Relaxed structures: Fm-3m K2PtCl6(111) on Fm-3m Tl2PtCl6(111)

1 cell of K2PtCl6(111) on 1 of Tl2PtCl6(111), with [01-1] along [10-1]; the film is strained by +0.4% and +0.4% in the plane and −0.2% along its normal. The learned potential PET-MAD placed the film on the substrate, for up to three pairs of terminations. DFT then relaxed up to 6 Å on each side of the interface, with the rest of the substrate held and the rest of the film rigid, and the same atoms of each slab alone.

The interface (48 Cl, 8 K, 8 Pt and 8 Tl atoms), relaxed in r2SCAN+rVV10:
72
Lattice="6.8572 0 0 -3.4286 5.9385 0 0 0 56" pbc="T T F"
Cl 1.657 0.954 7.051
Cl 5.207 0.952 7.05
Cl 3.431 4.026 7.055
Tl 0.015 3.957 7.151
Pt -3.427 5.936 8.386
Cl -0.006 1.898 9.75
Cl 1.783 4.987 9.746
Tl 3.428 1.979 9.806
Cl -1.787 4.986 9.754
Tl 0 0 12.629
Cl 3.429 0.079 12.685
Cl 1.783 2.93 12.685
Cl 5.074 2.93 12.685
Pt 3.429 1.98 14.029
Cl 1.783 1.029 15.372
Cl 5.074 1.029 15.372
Cl 3.429 3.88 15.372
Tl 0 3.959 15.428
Tl 3.429 1.98 18.228
Cl 0 2.059 18.284
Cl -1.646 4.909 18.284
Cl 1.646 4.909 18.284
Pt 0 3.959 19.628
Tl 0 0 21.027
Cl -1.646 3.009 20.971
Cl 1.646 3.009 20.971
Cl 0 5.859 20.971
Tl 0.001 3.96 23.843
Cl 1.644 0.944 23.906
Cl 5.214 0.954 23.902
Cl 3.423 4.041 23.906
Pt 6.853 0.001 25.251
Cl 0.002 1.896 26.601
Tl 3.425 1.981 26.645
Cl -1.797 4.987 26.604
Cl 1.778 4.999 26.6
K 6.854 0.004 29.456
Cl 3.384 0.079 29.522
Cl 5.093 2.901 29.521
Cl 1.795 2.971 29.517
Pt 3.422 1.986 30.857
Cl 5.045 0.998 32.201
Cl 1.753 1.075 32.198
Cl 3.465 3.888 32.197
K -0.008 3.966 32.255
K 3.419 1.986 35.032
Cl -0.077 2.058 35.085
Cl 1.671 4.864 35.084
Cl -1.632 4.98 35.093
Pt -0.009 3.965 36.424
K 6.847 0.005 37.815
Cl 1.612 2.949 37.755
Cl -1.691 3.067 37.765
Cl 0.059 5.874 37.761
Cl 1.671 0.905 40.65
K -0.009 3.966 40.598
Cl 5.226 1.021 40.659
Cl 3.352 4.037 40.651
Pt 6.848 0.006 41.99
Cl 0.059 1.915 43.327
Cl -1.817 4.928 43.32
Cl 1.738 5.046 43.33
K 3.418 1.985 43.381
K 6.85 0.003 46.153
Cl 3.342 0.097 46.222
Cl 5.094 2.865 46.218
Cl 1.821 2.998 46.226
Pt 3.423 1.987 47.594
K -0.002 3.963 48.705
Cl 5.047 0.967 48.919
Cl 1.733 1.089 48.925
Cl 3.495 3.9 48.924

The strained slab of Fm-3m K2PtCl6(111) alone (24 Cl, 8 K and 4 Pt atoms), relaxed in r2SCAN+rVV10:
36
Lattice="6.8572 0 0 -3.4286 5.9385 0 0 0 33.6" pbc="T T F"
Cl 3.351 0.075 7.101
Cl 5.111 2.883 7.101
Cl 1.799 3.004 7.105
K 6.851 0.005 7.311
Pt 3.421 1.987 8.424
Cl 5.025 0.979 9.787
Cl 1.751 1.101 9.791
Cl 3.494 3.876 9.791
K -0.01 3.966 9.832
K 3.417 1.988 12.625
Cl -0.08 2.059 12.679
Cl 1.668 4.866 12.677
Cl -1.634 4.981 12.687
Pt -0.012 3.966 14.018
Cl 1.609 2.95 15.348
K 6.844 0.007 15.409
Cl -1.693 3.068 15.358
Cl 0.056 5.875 15.354
Cl 1.668 0.907 18.243
K -0.012 3.967 18.191
Cl 3.349 4.039 18.244
Cl 5.223 1.022 18.252
Pt 6.845 0.007 19.583
Cl 0.056 1.916 20.92
Cl -1.819 4.93 20.913
Cl 1.735 5.048 20.924
K 3.416 1.987 20.974
K 6.847 0.005 23.746
Cl 3.34 0.098 23.816
Cl 5.091 2.866 23.812
Cl 1.819 2.999 23.82
Pt 3.421 1.989 25.187
K -0.005 3.965 26.299
Cl 5.045 0.969 26.512
Cl 1.73 1.091 26.518
Cl 3.492 3.902 26.517
